Relaxed structures: R-3m RbTmO2(10-14) on Pm-3m Sr3BiN(110)

3 cells of RbTmO2(10-14) on 2 of Sr3BiN(110), with [20-2-1] along [1-10]; the film is strained by +2.0% and −2.6% in the plane and +0.7% along its normal. The learned potential PET-MAD placed the film on the substrate, for up to three pairs of terminations. DFT then relaxed up to 6 Å on each side of the interface, with the rest of the substrate held and the rest of the film rigid, and the same atoms of each slab alone.

The interface (12 Bi, 12 N, 48 O, 24 Rb, 36 Sr and 24 Tm atoms), relaxed in r2SCAN+rVV10:
156
Lattice="0 7.3668 0 -10.4183 0 0 0 0 56" pbc="T T F"
Sr -7.814 2.093 6.717
Sr -2.604 2.093 6.717
Sr -10.416 7.148 8.041
Sr -5.206 7.148 8.041
N -7.817 0.215 8.11
N -2.608 0.215 8.11
Bi -5.208 3.574 8.248
Bi 0.001 3.574 8.248
Sr -7.811 5.397 9.777
Sr -2.602 5.397 9.777
Sr -7.813 1.712 10.126
Sr -2.604 1.712 10.126
Bi -5.209 0 11.803
Bi 0 0 11.803
N -7.814 3.683 11.803
Sr -5.209 3.683 11.803
N -2.605 3.683 11.803
Sr 0 3.683 11.803
Sr -7.814 1.842 13.645
Sr -2.605 1.842 13.645
Sr -7.814 5.525 13.645
Sr -2.605 5.525 13.645
N -7.814 0 15.487
Sr -5.209 0 15.487
N -2.605 0 15.487
Sr 0 0 15.487
Bi -5.209 3.683 15.487
Bi 0 3.683 15.487
Sr -7.814 1.842 17.328
Sr -2.605 1.842 17.328
Sr -7.814 5.525 17.328
Sr -2.605 5.525 17.328
Bi -5.209 0 19.17
Bi 0 0 19.17
N -7.814 3.683 19.17
Sr -5.209 3.683 19.17
N -2.605 3.683 19.17
Sr 0 3.683 19.17
Sr -7.814 1.842 21.012
Sr -2.605 1.842 21.012
Sr -7.814 5.525 21.012
Sr -2.605 5.525 21.012
Sr -5.21 0.016 22.844
Sr -0.001 0.022 22.849
Bi 0 3.624 22.84
Bi -5.21 3.621 22.852
N -7.807 7.354 22.854
N -2.612 7.353 22.854
Sr -7.794 5.377 24.53
Sr -2.626 5.376 24.53
Sr -7.771 1.665 24.884
Sr -2.649 1.665 24.884
Sr 0 3.441 26.435
Bi -0.001 7.251 26.377
N -7.826 3.824 26.506
N -2.594 3.823 26.506
Bi -5.21 7.266 26.495
Sr -5.211 3.519 26.585
Sr -7.926 5.718 27.959
Sr -2.493 5.716 27.959
Rb -0.001 0.585 30.142
Rb -6.892 0.678 30.177
Rb -3.53 0.688 30.153
O -8.641 5.472 30.356
O -1.779 5.472 30.355
O -5.211 5.487 30.56
Tm -6.921 4.155 30.931
Tm -3.499 4.157 30.932
Tm -0.001 4.152 30.874
O -8.698 2.716 31.095
O -5.21 2.698 31.088
O -1.722 2.716 31.094
O -6.949 4.142 33.037
O -3.471 4.143 33.038
O -0.001 4.172 32.989
Rb -8.676 6.476 33.143
Rb -1.744 6.479 33.139
Rb -5.209 6.455 33.206
Tm -8.689 2.647 33.306
Tm -5.21 2.637 33.327
Tm -1.732 2.647 33.306
O -6.948 1.266 33.585
O -3.473 1.266 33.587
O -0.001 1.267 33.591
O -8.683 2.67 35.552
O -5.21 2.67 35.552
O -1.738 2.67 35.552
Tm -6.947 1.228 35.829
Tm -3.474 1.228 35.829
Tm -0.001 1.228 35.829
Rb -6.947 4.912 35.828
Rb -3.474 4.912 35.828
Rb -0.001 4.912 35.828
O -8.683 7.152 36.105
O -5.21 7.152 36.105
O -1.738 7.152 36.105
O -6.947 1.178 38.089
O -3.474 1.178 38.089
O -0.001 1.178 38.089
Rb -8.683 3.419 38.365
Rb -5.21 3.419 38.365
Rb -1.738 3.419 38.365
Tm -8.683 7.103 38.365
Tm -5.21 7.103 38.365
Tm -1.738 7.103 38.365
O -6.947 5.66 38.642
O -3.474 5.66 38.642
O -0.001 5.66 38.642
O -8.683 7.053 40.626
O -5.21 7.053 40.626
O -1.738 7.053 40.626
Rb -6.947 1.927 40.902
Rb -3.474 1.927 40.902
Rb -0.001 1.927 40.902
Tm -6.947 5.61 40.902
Tm -3.474 5.61 40.902
Tm -0.001 5.61 40.902
O -8.683 4.168 41.179
O -5.21 4.168 41.179
O -1.738 4.168 41.179
O -6.947 5.56 43.162
O -3.474 5.56 43.162
O -0.001 5.56 43.162
Rb -8.683 0.435 43.439
Rb -5.21 0.435 43.439
Rb -1.738 0.435 43.439
Tm -8.683 4.118 43.439
Tm -5.21 4.118 43.439
Tm -1.738 4.118 43.439
O -6.947 2.676 43.716
O -3.474 2.676 43.716
O -0.001 2.676 43.716
O -8.684 4.107 45.744
O -5.211 4.107 45.744
O -1.738 4.107 45.744
Tm -6.947 2.693 46.063
Tm -3.474 2.693 46.063
Tm -0.002 2.693 46.063
Rb -6.945 6.262 46.084
Rb -3.472 6.262 46.084
Rb 0.001 6.262 46.084
O -8.683 1.169 46.306
O -5.21 1.169 46.306
O -1.738 1.169 46.306
O -6.948 2.591 48.348
O -3.475 2.591 48.348
O -0.003 2.591 48.348
Tm -8.684 1.04 48.479
Tm -5.211 1.04 48.479
Tm -1.738 1.04 48.479
O -6.949 7.039 48.776
O -3.477 7.039 48.776
O -0.004 7.039 48.776
Rb -8.676 4.771 49.128
Rb -5.203 4.771 49.128
Rb -1.731 4.771 49.128

The strained slab of R-3m RbTmO2(10-14) alone (48 O, 24 Rb and 24 Tm atoms), relaxed in r2SCAN+rVV10:
96
Lattice="0 7.3668 0 -10.4183 0 0 0 0 32" pbc="T T F"
Rb -6.947 0.479 6.723
Rb -3.474 0.479 6.721
Rb -0.002 0.479 6.721
O -8.684 5.517 7.008
O -5.211 5.517 7.008
O -1.738 5.517 7.008
Tm -6.948 4.186 7.306
Tm -3.475 4.186 7.306
Tm -0.002 4.186 7.306
O -8.684 2.681 7.416
O -5.211 2.681 7.416
O -1.739 2.681 7.416
O -6.948 4.064 9.416
O -3.475 4.064 9.415
O -0.002 4.064 9.416
Rb -8.684 6.368 9.647
Rb -5.211 6.368 9.647
Rb -1.739 6.368 9.647
Tm -8.684 2.575 9.659
Tm -5.212 2.575 9.659
Tm -1.739 2.575 9.659
O -6.948 1.187 9.941
O -3.475 1.187 9.942
O -0.002 1.187 9.942
O -8.685 2.597 11.922
O -5.212 2.597 11.922
O -1.739 2.597 11.922
Tm -6.948 1.154 12.198
Tm -3.476 1.154 12.198
Tm -0.003 1.154 12.198
Rb -6.948 4.838 12.198
Rb -3.475 4.838 12.198
Rb -0.003 4.838 12.198
O -8.685 7.079 12.475
O -5.212 7.079 12.475
O -1.739 7.079 12.475
O -6.948 1.105 14.459
O -3.475 1.105 14.459
O -0.003 1.105 14.459
Rb -8.685 3.346 14.735
Rb -5.212 3.346 14.735
Rb -1.739 3.346 14.735
Tm -8.685 7.029 14.735
Tm -5.212 7.029 14.735
Tm -1.739 7.029 14.735
O -6.948 5.587 15.012
O -3.475 5.587 15.012
O -0.003 5.587 15.012
O -8.685 6.979 16.995
O -5.212 6.979 16.995
O -1.739 6.979 16.995
Rb -6.948 1.854 17.272
Rb -3.475 1.854 17.272
Rb -0.003 1.854 17.272
Tm -6.948 5.537 17.272
Tm -3.476 5.537 17.272
Tm -0.003 5.537 17.272
O -8.685 4.095 17.549
O -5.212 4.095 17.549
O -1.739 4.095 17.549
O -6.948 5.487 19.532
O -3.475 5.487 19.532
O -0.003 5.487 19.532
Rb -8.685 0.361 19.808
Rb -5.212 0.361 19.808
Rb -1.739 0.361 19.808
Tm -8.685 4.045 19.809
Tm -5.212 4.045 19.809
Tm -1.739 4.045 19.809
O -6.948 2.602 20.086
O -3.475 2.602 20.086
O -0.003 2.602 20.086
O -8.686 4.034 22.114
O -5.213 4.034 22.114
O -1.74 4.034 22.114
Tm -6.949 2.619 22.433
Tm -3.476 2.619 22.433
Tm -0.003 2.619 22.433
Rb -6.946 6.189 22.454
Rb -3.474 6.189 22.454
Rb -0.001 6.189 22.454
O -8.685 1.095 22.675
O -5.212 1.095 22.675
O -1.739 1.095 22.675
O -6.95 2.518 24.717
O -3.477 2.518 24.717
O -0.004 2.518 24.717
Tm -8.685 0.967 24.849
Tm -5.213 0.967 24.849
Tm -1.74 0.967 24.849
O -6.951 6.965 25.146
O -3.478 6.965 25.146
O -0.005 6.965 25.146
Rb -8.678 4.697 25.498
Rb -5.205 4.697 25.498
Rb -1.732 4.697 25.498
